Relaxed structures from a DFT study of an adatom of P on free-standing monolayer 2H-MoTe2

They can include metastable forms and reference structures, such as a clean host or a free molecule. Learned potentials proposed many of the starting structures, and made any amorphous part.

A slab (Mo36PTe72, charge -2, net moment 1 μB), relaxed in r2SCAN+rVV10:
109
Lattice="21.2375 0 0 -10.6187 18.3922 0 0 0 20" pbc="T T F"
Te 7.099 2.051 7.738
Te 5.32 5.132 7.743
Te 1.767 5.159 7.743
Te 3.517 2.049 7.85
Te 10.656 2.058 7.762
Te 8.876 5.135 7.772
Te 12.418 5.124 7.794
Te -3.544 8.148 7.81
Te -0.02 8.168 7.78
Te 3.532 8.189 7.766
Te 7.102 8.212 7.766
Te 10.634 8.219 7.806
Te 14.159 8.183 7.835
Te -5.326 11.241 7.817
Te -1.778 11.224 7.785
Te 1.759 11.239 7.762
Te 5.294 11.243 7.78
Te -3.534 14.287 7.775
Te 0.004 14.29 7.756
Te 3.551 14.313 7.85
Te -5.253 17.349 7.756
Te -1.742 17.362 7.756
Te 1.782 17.362 7.766
Te 0.009 2.037 7.914
Te 14.217 2.04 7.873
Te -1.766 5.035 7.926
Te 15.954 5.074 7.853
Te 8.859 11.313 7.881
Te 12.362 11.302 7.857
Te -7.079 14.316 7.854
Te 7.044 14.309 7.874
Te -8.802 17.383 7.923
Te 5.34 17.355 7.912
Te 17.728 1.948 7.962
Te 10.563 14.43 8.033
Te 8.998 17.414 8.478
Mo 7.122 0.006 9.543
Mo 10.636 0.005 9.549
Mo 5.367 3.106 9.54
Mo 8.867 3.065 9.54
Mo 3.544 6.145 9.55
Mo 7.082 6.161 9.545
Mo 12.387 3.087 9.591
Mo 1.733 3.241 9.606
Mo 14.167 6.122 9.619
Mo 17.676 6.149 9.644
Mo 0.061 6.172 9.606
Mo 10.643 6.154 9.577
Mo -5.288 9.197 9.61
Mo -1.773 9.189 9.588
Mo 1.747 9.208 9.561
Mo 5.306 9.193 9.559
Mo 8.847 9.206 9.601
Mo 12.389 9.228 9.621
Mo 3.507 12.219 9.587
Mo 6.983 12.239 9.64
Mo -7.064 12.26 9.639
Mo -3.527 12.257 9.583
Mo 0 12.257 9.563
Mo -5.241 15.326 9.599
Mo -1.752 15.306 9.552
Mo 1.719 15.329 9.58
Mo -6.926 18.322 9.612
Mo 3.479 18.347 9.623
Mo 15.977 3.076 9.696
Mo 10.639 12.296 9.702
Mo 5.282 15.3 9.707
Mo -8.721 15.365 9.738
Mo 19.475 2.988 9.765
Mo 17.507 0.014 9.863
Mo 0.446 0.253 9.887
Mo 8.615 15.117 9.875
Te 3.58 2.089 11.302
Te 7.103 2.057 11.336
Te 5.33 5.128 11.339
Te 8.849 5.115 11.331
Te 3.534 8.179 11.342
Te -1.747 17.369 11.333
Te 10.609 2.047 11.351
Te 14.124 2.041 11.401
Te 12.378 5.118 11.393
Te -1.748 5.166 11.417
Te 1.821 5.215 11.428
Te -3.528 8.196 11.417
Te 0.005 8.204 11.388
Te 7.069 8.171 11.364
Te 10.615 8.182 11.391
Te 14.164 8.184 11.396
Te -5.277 11.235 11.402
Te -1.759 11.239 11.369
Te 1.737 11.222 11.375
Te 5.235 11.166 11.402
Te 8.82 11.235 11.418
Te -3.489 14.294 11.378
Te -0.024 14.286 11.369
Te 3.438 14.256 11.395
Te -5.165 17.362 11.407
Te 1.692 17.354 11.394
Te 15.922 5.137 11.454
Te 12.409 11.247 11.453
Te -6.954 14.272 11.46
Te 10.658 14.359 11.517
Te 5.07 17.328 11.544
Te 17.682 2.064 11.594
Te 0.115 2.31 11.619
Te 6.858 14.093 11.607
Te -8.504 17.324 11.587
Te 8.19 16.988 11.923
P 10.272 18.163 12.262

A slab (Mo36PTe72, charge -2, net moment 1 μB), relaxed in r2SCAN+rVV10:
109
Lattice="21.2375 0 0 -10.6187 18.3922 0 0 0 20" pbc="T T F"
Te 7.101 2.049 7.809
Te 10.662 2.053 7.824
Te 5.325 5.125 7.809
Te 8.883 5.129 7.824
Te 1.778 5.169 7.825
Te -0.014 8.181 7.835
Te 3.545 8.204 7.804
Te 7.109 8.208 7.825
Te -1.782 11.232 7.825
Te 1.761 11.248 7.81
Te 5.304 11.254 7.835
Te -3.541 14.29 7.835
Te 0.002 14.293 7.81
Te -5.255 17.348 7.824
Te -1.742 17.36 7.803
Te 1.779 17.358 7.835
Te 3.529 2.038 7.917
Te 14.225 2.02 7.936
Te -1.773 5.102 7.918
Te 12.428 5.109 7.862
Te 15.96 5.058 7.919
Te -3.55 8.158 7.866
Te 10.639 8.208 7.862
Te 14.158 8.174 7.882
Te -5.329 11.238 7.866
Te 8.862 11.309 7.937
Te 12.361 11.293 7.92
Te -7.087 14.306 7.918
Te 3.552 14.312 7.908
Te 0.023 2.102 7.993
Te 7.055 14.329 7.965
Te 5.318 17.337 7.965
Te -8.789 17.361 7.994
Te 17.767 1.928 8.097
Te 10.554 14.422 8.097
Te 9.023 17.471 8.617
Mo 5.361 3.095 9.612
Mo 8.876 3.068 9.601
Mo 10.644 6.145 9.634
Mo 3.562 6.184 9.604
Mo 7.095 6.152 9.601
Mo -1.772 9.21 9.633
Mo 1.764 9.218 9.607
Mo 5.308 9.201 9.609
Mo 3.507 12.221 9.64
Mo -3.529 12.252 9.633
Mo -0.008 12.257 9.611
Mo -1.754 15.312 9.606
Mo 1.718 15.319 9.64
Mo -3.483 18.385 9.603
Mo 0.003 18.389 9.608
Mo 12.399 3.066 9.656
Mo 1.79 3.24 9.693
Mo 14.177 6.127 9.676
Mo -3.539 6.154 9.697
Mo 0.023 6.183 9.662
Mo -5.301 9.201 9.66
Mo 8.855 9.205 9.657
Mo 12.395 9.214 9.677
Mo 6.995 12.233 9.702
Mo -7.058 12.251 9.697
Mo -5.254 15.321 9.661
Mo -6.918 18.323 9.692
Mo 3.473 18.333 9.701
Mo 15.957 3.066 9.764
Mo -1.713 3.167 9.807
Mo 10.634 12.286 9.765
Mo -8.733 15.323 9.807
Mo 5.263 15.3 9.78
Mo 0.536 0.312 9.965
Mo 8.642 15.13 9.964
Mo 6.804 18.311 9.964
Te 10.611 2.04 11.412
Te 3.599 2.078 11.397
Te 7.114 2.052 11.393
Te 5.335 5.135 11.393
Te 8.855 5.112 11.394
Te 12.388 5.11 11.446
Te 0.011 8.227 11.429
Te 3.543 8.202 11.401
Te 7.073 8.17 11.412
Te 10.62 8.173 11.446
Te -1.762 11.244 11.423
Te 1.733 11.226 11.422
Te -3.489 14.289 11.428
Te -0.031 14.281 11.422
Te -1.745 17.36 11.4
Te 14.129 2.028 11.48
Te 15.932 5.134 11.507
Te -1.753 5.247 11.525
Te 1.838 5.258 11.47
Te -3.531 8.211 11.458
Te 14.167 8.179 11.457
Te -5.273 11.229 11.459
Te 5.237 11.169 11.456
Te 8.821 11.222 11.481
Te 12.413 11.23 11.507
Te 3.427 14.24 11.461
Te -6.951 14.25 11.526
Te 1.672 17.343 11.456
Te -5.147 17.355 11.47
Te 17.733 2.071 11.604
Te 10.66 14.321 11.605
Te 0.119 2.413 11.667
Te 6.862 14.091 11.666
Te -8.471 17.289 11.665
Te 5.015 17.29 11.666
Te 8.184 16.987 12.004
P 10.312 18.215 12.197

A slab (Mo36PTe72, charge -2, net moment 1 μB), relaxed in r2SCAN+rVV10:
109
Lattice="21.2375 0 0 -10.6187 18.3922 0 0 0 20" pbc="T T F"
Te 7.075 2.037 7.118
Te 10.623 2.04 7.111
Te 14.164 2.04 7.111
Te 17.712 2.037 7.118
Te 0.006 2.06 7.08
Te 3.543 2.06 7.08
Te -1.763 5.113 7.11
Te 1.775 5.104 7.126
Te 5.312 5.113 7.109
Te 8.851 5.108 7.112
Te 12.393 5.108 7.116
Te 15.936 5.108 7.112
Te -3.531 8.175 7.121
Te 0.007 8.175 7.119
Te 3.543 8.175 7.119
Te 7.081 8.175 7.12
Te 10.622 8.177 7.112
Te 14.165 8.177 7.112
Te -5.299 11.239 7.11
Te -1.763 11.24 7.119
Te 1.775 11.239 7.126
Te 5.312 11.24 7.118
Te 8.848 11.239 7.11
Te 12.393 11.249 7.114
Te -7.058 14.297 7.08
Te -3.538 14.306 7.124
Te 0.005 14.302 7.118
Te 3.544 14.302 7.118
Te 7.087 14.306 7.124
Te 10.607 14.297 7.08
Te -8.844 17.37 7.134
Te -5.29 17.36 7.078
Te -1.762 17.364 7.111
Te 1.775 17.366 7.121
Te 5.312 17.365 7.111
Te 8.839 17.36 7.078
Mo 3.603 0.03 8.868
Mo 10.62 0 8.905
Mo 14.167 0 8.905
Mo 21.183 0.03 8.868
Mo 1.775 3.04 8.9
Mo -1.743 3.069 8.896
Mo 5.292 3.07 8.895
Mo 8.856 3.064 8.9
Mo 12.393 3.06 8.903
Mo 15.931 3.064 8.9
Mo -3.532 6.126 8.905
Mo -0.002 6.133 8.908
Mo 3.552 6.133 8.908
Mo 7.081 6.126 8.905
Mo 10.62 6.133 8.902
Mo 14.166 6.133 8.903
Mo -5.306 9.2 8.905
Mo -1.761 9.199 8.911
Mo 1.775 9.192 8.913
Mo 5.31 9.199 8.91
Mo 8.855 9.2 8.905
Mo 12.393 9.198 8.9
Mo -7.062 12.275 8.895
Mo -3.535 12.256 8.908
Mo 0.002 12.263 8.913
Mo 3.547 12.263 8.913
Mo 7.084 12.256 8.908
Mo 10.612 12.275 8.895
Mo -5.324 15.34 8.9
Mo -1.76 15.328 8.908
Mo 1.775 15.321 8.911
Mo 5.31 15.328 8.908
Mo 8.873 15.339 8.899
Mo 12.393 15.261 8.867
Mo -3.543 18.369 8.895
Mo 7.092 18.37 8.896
Te -8.844 17.369 10.626
Te 0.007 2.025 10.704
Te 3.542 2.025 10.703
Te 7.072 2.035 10.678
Te 10.62 2.043 10.695
Te 14.166 2.043 10.695
Te 17.715 2.036 10.678
Te -1.763 5.101 10.699
Te 1.775 5.092 10.687
Te 5.312 5.101 10.699
Te 8.852 5.105 10.693
Te 12.393 5.108 10.69
Te 15.935 5.105 10.694
Te -3.536 8.173 10.694
Te 0.005 8.171 10.704
Te 3.545 8.171 10.703
Te 7.085 8.173 10.694
Te 10.626 8.178 10.694
Te 14.161 8.178 10.694
Te -5.31 11.245 10.698
Te -1.768 11.241 10.704
Te 1.775 11.239 10.701
Te 5.317 11.241 10.704
Te 8.859 11.245 10.697
Te 12.393 11.253 10.681
Te -7.088 14.315 10.703
Te -3.549 14.312 10.689
Te 0.003 14.306 10.704
Te 3.547 14.306 10.704
Te 7.098 14.312 10.688
Te 10.637 14.315 10.702
Te -5.32 17.376 10.705
Te -1.773 17.371 10.697
Te 1.775 17.371 10.695
Te 5.322 17.371 10.697
Te 8.869 17.376 10.705
P -8.843 17.363 12.922

A slab (Mo36PTe72, charge +2, net moment 1 μB), relaxed in HSE06:
109
Lattice="21.0747 0 0 -10.5374 18.2512 0 0 0 20" pbc="T T F"
Te 3.525 2.032 7.07
Te 7.03 2.032 7.076
Te 10.538 2.027 7.079
Te 14.044 2.03 7.078
Te 17.547 2.034 7.072
Te -1.769 5.079 7.072
Te 1.766 5.081 7.074
Te 5.269 5.068 7.1
Te 8.782 5.07 7.072
Te 12.293 5.073 7.074
Te 15.808 5.069 7.094
Te -3.517 8.116 7.078
Te 0.002 8.096 7.102
Te 3.515 8.114 7.072
Te 7.027 8.113 7.074
Te 10.539 8.111 7.075
Te 14.047 8.111 7.074
Te -1.758 11.15 7.075
Te -5.267 11.153 7.079
Te 1.756 11.152 7.078
Te 5.271 11.152 7.08
Te 8.781 11.151 7.074
Te 12.294 11.153 7.072
Te -7.025 14.189 7.075
Te -3.513 14.197 7.076
Te 0.002 14.194 7.08
Te 3.514 14.196 7.078
Te 7.024 14.192 7.073
Te 10.54 14.196 7.1
Te -8.778 17.225 7.07
Te -5.28 17.244 7.107
Te -1.758 17.237 7.076
Te 1.759 17.24 7.075
Te 5.283 17.244 7.102
Te 8.777 17.222 7.074
Te 0.002 2.026 7.185
Mo 3.474 0.022 8.885
Mo 7.037 0.016 8.872
Mo 14.044 0.007 8.872
Mo 17.596 0.024 8.883
Mo 5.271 3.018 8.879
Mo 8.782 3.045 8.868
Mo 12.292 3.049 8.868
Mo 15.799 3.026 8.878
Mo 1.854 3.097 8.891
Mo 19.226 3.095 8.891
Mo -0.004 6.043 8.883
Mo -3.502 6.098 8.879
Mo 3.501 6.101 8.879
Mo 7.039 6.091 8.869
Mo 10.533 6.082 8.866
Mo 14.044 6.087 8.869
Mo -1.765 9.127 8.872
Mo 1.772 9.126 8.872
Mo 5.267 9.119 8.868
Mo 8.784 9.124 8.866
Mo 12.294 9.13 8.866
Mo 15.799 9.124 8.868
Mo -3.509 12.171 8.868
Mo -0.004 12.162 8.867
Mo 3.513 12.167 8.867
Mo 7.029 12.172 8.868
Mo 10.538 12.152 8.869
Mo 14.048 12.165 8.868
Mo -8.759 15.219 8.879
Mo -5.276 15.191 8.872
Mo -1.757 15.21 8.867
Mo 1.759 15.216 8.867
Mo 5.276 15.195 8.872
Mo 8.761 15.209 8.879
Mo 10.539 18.138 8.892
Mo -0.001 18.246 8.868
Te 0.001 2.027 10.489
Te 0.002 8.108 10.649
Te -5.27 17.238 10.645
Te 5.272 17.238 10.649
Te 3.547 2.027 10.699
Te 7.042 2.03 10.67
Te 10.539 2.027 10.656
Te 14.033 2.029 10.667
Te 17.525 2.03 10.696
Te -1.777 5.1 10.696
Te 1.774 5.104 10.695
Te 5.279 5.074 10.651
Te 8.786 5.071 10.663
Te 12.289 5.074 10.66
Te 15.798 5.075 10.656
Te -3.521 8.126 10.667
Te 3.52 8.125 10.672
Te 7.03 8.116 10.66
Te 10.539 8.111 10.655
Te 14.044 8.113 10.66
Te 8.78 11.148 10.66
Te 12.295 11.149 10.663
Te -5.267 11.153 10.656
Te -1.757 11.154 10.662
Te 1.756 11.156 10.659
Te 5.271 11.152 10.655
Te -7.018 14.18 10.67
Te -3.509 14.194 10.662
Te 0.002 14.194 10.654
Te 3.51 14.194 10.659
Te 7.017 14.182 10.672
Te 10.539 14.184 10.651
Te -8.762 17.207 10.699
Te -1.753 17.235 10.662
Te 1.755 17.238 10.662
Te 8.761 17.205 10.694
P 0.006 2.022 12.93

A slab (Mo36PTe72, charge +2, net moment 1 μB), relaxed in HSE06:
109
Lattice="21.0747 0 0 -10.5374 18.2512 0 0 0 20" pbc="T T F"
Te 7.018 2.029 7.612
Te 10.538 2.031 7.59
Te 14.061 2.037 7.631
Te 1.757 5.045 7.65
Te 5.266 5.063 7.612
Te 8.782 5.07 7.587
Te 12.293 5.072 7.588
Te 15.806 5.062 7.627
Te -3.515 8.103 7.611
Te -0.004 8.082 7.632
Te 3.51 8.107 7.603
Te 7.028 8.111 7.59
Te 10.539 8.11 7.588
Te 14.048 8.111 7.605
Te -5.278 11.156 7.61
Te -1.762 11.15 7.613
Te 1.758 11.152 7.604
Te 5.272 11.152 7.597
Te 8.794 11.159 7.631
Te 12.286 11.158 7.627
Te -3.541 14.207 7.632
Te -0.001 14.198 7.604
Te 3.544 14.214 7.638
Te -1.762 17.238 7.603
Te 1.757 17.241 7.597
Te -5.29 17.25 7.649
Te 3.504 2.023 7.66
Te 17.568 2.03 7.663
Te -1.764 5.026 7.684
Te -7.067 14.211 7.683
Te 7.057 14.201 7.655
Te 10.542 14.2 7.662
Te 5.289 17.263 7.655
Te -0.004 1.963 7.831
Te -8.84 17.267 7.831
Te 8.826 17.263 7.859
Mo 7.037 0.005 9.408
Mo 10.538 0.005 9.385
Mo 14.025 -0.001 9.413
Mo 5.277 3.047 9.422
Mo 8.786 3.046 9.383
Mo 15.813 3.049 9.445
Mo 12.282 3.054 9.389
Mo 0.005 6.063 9.446
Mo 3.522 6.092 9.409
Mo 7.031 6.087 9.383
Mo 10.538 6.085 9.379
Mo 14.037 6.08 9.394
Mo 17.54 6.095 9.425
Mo -5.27 9.125 9.397
Mo -1.764 9.118 9.404
Mo 1.759 9.124 9.398
Mo 5.273 9.124 9.385
Mo 8.786 9.11 9.389
Mo 12.284 9.117 9.394
Mo 7.012 12.147 9.412
Mo 14.048 12.143 9.424
Mo -3.523 12.165 9.403
Mo 0.003 12.17 9.392
Mo 3.521 12.158 9.396
Mo 10.547 12.17 9.445
Mo -5.284 15.224 9.445
Mo -1.757 15.213 9.397
Mo 1.752 15.222 9.396
Mo 5.305 15.231 9.444
Mo 3.559 0.031 9.496
Mo 17.494 0.084 9.509
Mo 19.259 3.017 9.524
Mo 1.807 3.067 9.496
Mo 8.819 15.108 9.509
Mo 12.242 15.171 9.524
Mo 0.014 0.009 9.727
Te 7.059 2.04 11.192
Te 10.533 2.033 11.176
Te 14.007 2.04 11.195
Te -1.798 5.13 11.244
Te 1.8 5.142 11.248
Te 5.296 5.093 11.192
Te 8.788 5.074 11.171
Te 12.277 5.075 11.182
Te 15.772 5.098 11.211
Te -3.524 8.132 11.203
Te 0.001 8.128 11.199
Te 3.524 8.129 11.187
Te 7.027 8.105 11.176
Te 10.534 8.095 11.182
Te 14.042 8.108 11.181
Te -5.257 11.135 11.203
Te 5.254 11.127 11.194
Te 8.771 11.111 11.195
Te 12.301 11.11 11.21
Te -1.752 11.156 11.185
Te 1.755 11.155 11.185
Te -6.994 14.131 11.243
Te 6.983 14.108 11.249
Te -3.498 14.189 11.199
Te 0.001 14.194 11.185
Te 3.502 14.189 11.185
Te -5.185 17.24 11.247
Te -1.736 17.239 11.187
Te 1.725 17.238 11.194
Te 5.171 17.245 11.249
Te 3.587 2.071 11.279
Te 17.486 2.076 11.328
Te 10.54 14.106 11.328
Te 8.518 17.085 11.298
Te 0.023 2.295 11.363
Te -8.539 17.124 11.362
P 10.409 18.181 12.413

A slab (Mo36PTe72, charge +2, net moment 1 μB), relaxed in rev-vdW-DF2:
109
Lattice="21.2289 0 0 -10.6145 18.3848 0 0 0 20" pbc="T T F"
Te 12.381 5.106 7.547
Te 10.613 8.169 7.547
Te 14.149 8.169 7.548
Te 3.536 2.042 7.63
Te 10.612 2.046 7.558
Te 14.16 2.045 7.58
Te 17.695 2.039 7.616
Te 7.065 2.052 7.596
Te -1.774 5.08 7.615
Te 1.78 5.07 7.637
Te 5.309 5.093 7.596
Te 8.846 5.107 7.552
Te 15.92 5.097 7.578
Te 0.003 8.137 7.598
Te -3.539 8.167 7.559
Te 3.543 8.163 7.569
Te 7.078 8.168 7.559
Te -5.311 11.236 7.558
Te -1.772 11.234 7.566
Te 1.774 11.232 7.57
Te 5.315 11.238 7.568
Te 8.851 11.24 7.58
Te 12.374 11.239 7.579
Te -7.103 14.308 7.615
Te -3.566 14.319 7.599
Te -0.001 14.305 7.569
Te 3.563 14.314 7.594
Te 7.106 14.314 7.622
Te 10.613 14.304 7.616
Te -5.333 17.391 7.636
Te -1.773 17.371 7.568
Te 1.776 17.369 7.568
Te 5.334 17.381 7.621
Te 0.005 1.99 7.814
Te -8.888 17.394 7.815
Te 8.906 17.399 7.799
Mo 7.101 0.011 9.407
Mo 10.616 0.006 9.376
Mo 14.14 0.007 9.399
Mo 5.305 3.063 9.439
Mo 8.854 3.077 9.379
Mo 12.378 3.072 9.371
Mo 15.916 3.064 9.414
Mo -0.002 6.097 9.432
Mo 3.56 6.144 9.408
Mo 7.091 6.13 9.379
Mo 10.615 6.128 9.362
Mo 14.141 6.131 9.367
Mo 17.675 6.144 9.392
Mo -1.779 9.188 9.38
Mo 1.78 9.187 9.385
Mo 5.313 9.191 9.377
Mo 8.85 9.183 9.372
Mo 12.38 9.18 9.367
Mo 15.916 9.189 9.366
Mo -3.547 12.25 9.38
Mo 7.077 12.242 9.4
Mo 14.159 12.235 9.392
Mo -0.001 12.256 9.376
Mo 3.546 12.252 9.384
Mo 10.611 12.252 9.415
Mo -5.336 15.335 9.432
Mo -1.768 15.333 9.385
Mo 1.769 15.329 9.384
Mo 5.328 15.333 9.426
Mo 17.654 0.044 9.487
Mo 3.581 0.081 9.508
Mo 1.858 3.059 9.509
Mo 19.373 3.088 9.487
Mo 12.36 15.231 9.487
Mo 8.868 15.268 9.488
Mo 0.008 0.006 9.723
Te 7.121 2.059 11.217
Te 10.619 2.05 11.188
Te 14.117 2.057 11.205
Te 5.343 5.137 11.217
Te 8.862 5.117 11.19
Te 12.375 5.114 11.182
Te 15.89 5.133 11.199
Te -3.555 8.192 11.196
Te -0.001 8.187 11.201
Te 3.554 8.196 11.207
Te 7.085 8.171 11.188
Te 10.617 8.16 11.183
Te 14.147 8.167 11.181
Te -5.297 11.21 11.196
Te -1.768 11.236 11.19
Te 1.767 11.237 11.192
Te 5.299 11.219 11.201
Te 8.839 11.197 11.206
Te 12.391 11.194 11.199
Te -3.525 14.29 11.2
Te 0.001 14.296 11.192
Te 3.525 14.292 11.202
Te -1.739 17.364 11.207
Te 1.751 17.365 11.201
Te 3.613 2.086 11.349
Te 17.61 2.08 11.308
Te -0.017 2.348 11.339
Te -1.825 5.188 11.255
Te 1.82 5.182 11.258
Te -7.033 14.21 11.255
Te 7.041 14.235 11.254
Te 10.606 14.211 11.31
Te -8.588 17.195 11.335
Te 8.635 17.243 11.344
Te -5.216 17.37 11.258
Te 5.233 17.365 11.254
P 0.162 0.09 12.453

A slab (Mo36PTe72, charge +1, net moment 2 μB), relaxed in rev-vdW-DF2:
109
Lattice="21.2289 0 0 -10.6145 18.3848 0 0 0 20" pbc="T T F"
Te 3.557 2.044 7.064
Te 7.083 2.045 7.082
Te 10.613 2.043 7.09
Te 14.144 2.045 7.079
Te 17.671 2.045 7.059
Te -1.78 5.123 7.059
Te 1.78 5.121 7.062
Te 5.31 5.108 7.096
Te 8.848 5.108 7.08
Te 12.38 5.109 7.079
Te 15.918 5.109 7.093
Te -3.544 8.177 7.079
Te 0 8.161 7.106
Te 3.544 8.175 7.08
Te 7.08 8.172 7.08
Te 10.614 8.171 7.085
Te 14.149 8.173 7.079
Te -5.308 11.235 7.09
Te -1.77 11.234 7.085
Te 1.769 11.234 7.084
Te 5.308 11.234 7.089
Te 8.846 11.231 7.08
Te 12.383 11.232 7.08
Te -7.076 14.292 7.082
Te -3.54 14.3 7.086
Te -0.001 14.3 7.093
Te 3.539 14.3 7.084
Te 7.076 14.291 7.08
Te 10.614 14.295 7.096
Te -8.838 17.345 7.063
Te 8.837 17.346 7.062
Te -5.318 17.369 7.109
Te -1.771 17.364 7.086
Te 1.769 17.364 7.085
Te 5.316 17.368 7.105
Te 0 2.042 7.155
Mo 3.496 0.023 8.903
Mo 7.083 0.012 8.9
Mo 14.146 0.012 8.897
Mo 17.73 0.023 8.899
Mo 5.309 3.05 8.899
Mo 1.858 3.115 8.89
Mo 8.842 3.071 8.897
Mo 12.386 3.071 8.895
Mo 15.918 3.05 8.894
Mo 19.369 3.117 8.887
Mo -3.527 6.137 8.894
Mo 0 6.082 8.899
Mo 3.527 6.138 8.897
Mo 7.086 6.133 8.895
Mo 10.614 6.126 8.894
Mo 14.142 6.134 8.893
Mo -1.783 9.192 8.897
Mo 1.783 9.192 8.898
Mo 5.312 9.186 8.896
Mo 8.843 9.193 8.894
Mo 12.385 9.193 8.894
Mo 15.917 9.186 8.895
Mo 0 12.249 8.898
Mo 10.614 12.245 8.895
Mo -3.535 12.258 8.898
Mo 3.535 12.258 8.897
Mo 7.083 12.255 8.896
Mo 14.145 12.255 8.897
Mo -8.833 15.325 8.899
Mo -5.315 15.308 8.901
Mo -1.776 15.324 8.899
Mo 1.775 15.324 8.898
Mo 5.315 15.308 8.898
Mo 8.832 15.325 8.897
Mo 10.614 18.281 8.889
Mo 0 18.381 8.898
Te -0.003 2.043 10.519
Te 3.56 2.048 10.733
Te 7.085 2.047 10.715
Te 10.615 2.045 10.704
Te 14.144 2.047 10.712
Te 17.666 2.049 10.728
Te -1.786 5.124 10.729
Te 1.785 5.124 10.731
Te 5.314 5.112 10.698
Te 8.849 5.11 10.71
Te 12.381 5.11 10.709
Te 15.915 5.111 10.694
Te -3.546 8.176 10.712
Te 0 8.16 10.691
Te 3.546 8.177 10.713
Te 7.081 8.172 10.71
Te 10.614 8.171 10.703
Te 14.148 8.171 10.709
Te -5.309 11.233 10.704
Te -1.77 11.234 10.711
Te 1.77 11.234 10.711
Te 5.309 11.233 10.703
Te 8.846 11.23 10.71
Te 12.382 11.23 10.71
Te -7.076 14.288 10.715
Te -3.54 14.299 10.713
Te 0 14.299 10.704
Te 3.54 14.299 10.711
Te 7.075 14.288 10.713
Te 10.613 14.291 10.698
Te -8.84 17.341 10.733
Te 8.836 17.342 10.731
Te -5.318 17.369 10.694
Te -1.77 17.364 10.713
Te 1.77 17.364 10.711
Te 5.317 17.368 10.691
P -0.011 2.034 12.941

A slab (Mo36PTe72, net moment 1 μB), relaxed in rev-vdW-DF2:
109
Lattice="21.2289 0 0 -10.6145 18.3848 0 0 0 20" pbc="T T F"
Te 7.073 2.043 7.098
Te 10.614 2.043 7.088
Te 14.151 2.043 7.089
Te 17.693 2.042 7.104
Te -0.007 2.056 7.069
Te 3.542 2.063 7.055
Te -1.772 5.113 7.086
Te 1.767 5.102 7.108
Te 5.308 5.113 7.087
Te 8.845 5.108 7.087
Te 12.383 5.107 7.094
Te 15.921 5.108 7.089
Te -3.537 8.172 7.098
Te 0 8.172 7.093
Te 3.536 8.172 7.091
Te 7.074 8.172 7.096
Te 10.613 8.17 7.087
Te 14.152 8.171 7.088
Te -5.303 11.23 7.087
Te -1.768 11.235 7.093
Te 1.768 11.235 7.101
Te 5.305 11.236 7.091
Te 8.84 11.231 7.086
Te 12.382 11.237 7.098
Te -7.063 14.284 7.062
Te -3.541 14.301 7.105
Te 0 14.298 7.093
Te 3.538 14.299 7.093
Te 7.08 14.304 7.108
Te 10.599 14.285 7.054
Te -8.848 17.365 7.136
Te -5.288 17.359 7.062
Te -1.763 17.362 7.087
Te 1.769 17.362 7.098
Te 5.3 17.363 7.086
Te 8.83 17.363 7.069
Mo 10.61 0.004 8.902
Mo 14.156 0.003 8.903
Mo 21.159 0.04 8.893
Mo 3.609 0.053 8.872
Mo 1.771 3.03 8.899
Mo -1.753 3.078 8.9
Mo 5.287 3.071 8.895
Mo 8.85 3.069 8.899
Mo 12.382 3.06 8.9
Mo 15.913 3.069 8.9
Mo -0.013 6.131 8.904
Mo 3.547 6.132 8.903
Mo 7.077 6.124 8.901
Mo 10.61 6.131 8.9
Mo 14.155 6.131 8.9
Mo 17.69 6.123 8.902
Mo -1.765 9.195 8.905
Mo 1.769 9.187 8.906
Mo 5.301 9.196 8.904
Mo 8.849 9.194 8.901
Mo 12.382 9.185 8.898
Mo 15.916 9.194 8.902
Mo -3.541 12.247 8.903
Mo 7.078 12.247 8.902
Mo -7.063 12.263 8.896
Mo -0.005 12.259 8.906
Mo 3.542 12.259 8.906
Mo 10.598 12.27 8.895
Mo 12.373 15.232 8.872
Mo -5.331 15.334 8.897
Mo -1.762 15.327 8.904
Mo 1.768 15.315 8.905
Mo 5.298 15.33 8.904
Mo 8.876 15.336 8.899
Mo -3.538 18.37 8.897
Mo 7.073 18.363 8.899
Te -8.836 17.358 10.565
Te 3.543 2.04 10.727
Te 7.072 2.043 10.697
Te 10.612 2.045 10.713
Te 14.151 2.045 10.714
Te 17.692 2.042 10.696
Te -0.007 2.052 10.729
Te -1.773 5.11 10.719
Te 1.769 5.095 10.698
Te 5.308 5.106 10.714
Te 8.845 5.107 10.713
Te 12.382 5.108 10.706
Te 15.919 5.107 10.714
Te -3.54 8.171 10.709
Te 0 8.17 10.717
Te 3.538 8.17 10.717
Te 7.076 8.171 10.707
Te 10.614 8.171 10.712
Te 14.15 8.172 10.713
Te -5.31 11.233 10.715
Te -1.771 11.236 10.718
Te 1.769 11.235 10.711
Te 5.308 11.236 10.717
Te 8.847 11.235 10.713
Te 12.381 11.239 10.696
Te -7.081 14.292 10.719
Te -3.549 14.305 10.699
Te -0.002 14.3 10.718
Te 3.539 14.3 10.717
Te 7.087 14.305 10.698
Te 10.619 14.296 10.727
Te -5.304 17.37 10.719
Te -1.769 17.366 10.715
Te 1.768 17.365 10.709
Te 5.302 17.365 10.719
Te 8.834 17.365 10.729
P -8.881 17.386 12.945
